Relaxed surfaces of In2Te (P4/nmm)

Miller indices refer to the conventional cell with roughly a = 4.5 Å, c = 8.6 Å. A slab's termination, or an adsorbate's site, needn't be the most stable one. Unless it was free, the lattice is the bulk crystal's, which may come from another functional.

A (001) slab (16 In and 8 Te atoms), relaxed in r2SCAN+rVV10 with the first 12 atoms held:
24
Lattice="6.5412 0 0 0 6.5412 0 0 0 30.699" pbc="T T F"
Te 1.635 1.635 12.677
Te 4.906 4.906 12.677
In 4.906 1.635 12.804
In 1.635 4.906 12.804
In 0 0 15.349
In 3.271 0 15.349
In 0 3.271 15.349
In 3.271 3.271 15.349
In 1.635 1.635 17.895
In 4.906 4.906 17.895
Te 4.906 1.635 18.022
Te 1.635 4.906 18.022
In 0 0 7.701
In 3.271 0 7.701
In 1.635 1.857 9.726
In 4.906 4.684 9.726
Te 4.906 1.711 9.826
Te 1.635 4.831 9.826
Te 1.635 1.56 20.873
Te 4.906 4.981 20.873
In 4.906 1.413 20.973
In 1.635 5.128 20.973
In 0 3.271 22.998
In 3.271 3.271 22.998

A (001) slab (8 In and 4 Te atoms), relaxed in r2SCAN+rVV10 with the first 4 atoms held:
12
Lattice="4.6253 0 0 0 4.6253 0 0 0 28.1535" pbc="T T F"
Te 0 2.313 12.677
In 2.313 0 12.804
In 0 0 15.349
In 2.313 2.313 15.349
In 0 0 7.278
In 2.313 2.313 7.278
Te 2.313 0 9.754
In 0 2.313 9.767
Te 2.313 0 17.891
In 0 2.313 18.036
In 2.313 0 20.859
Te 0 2.313 21.011
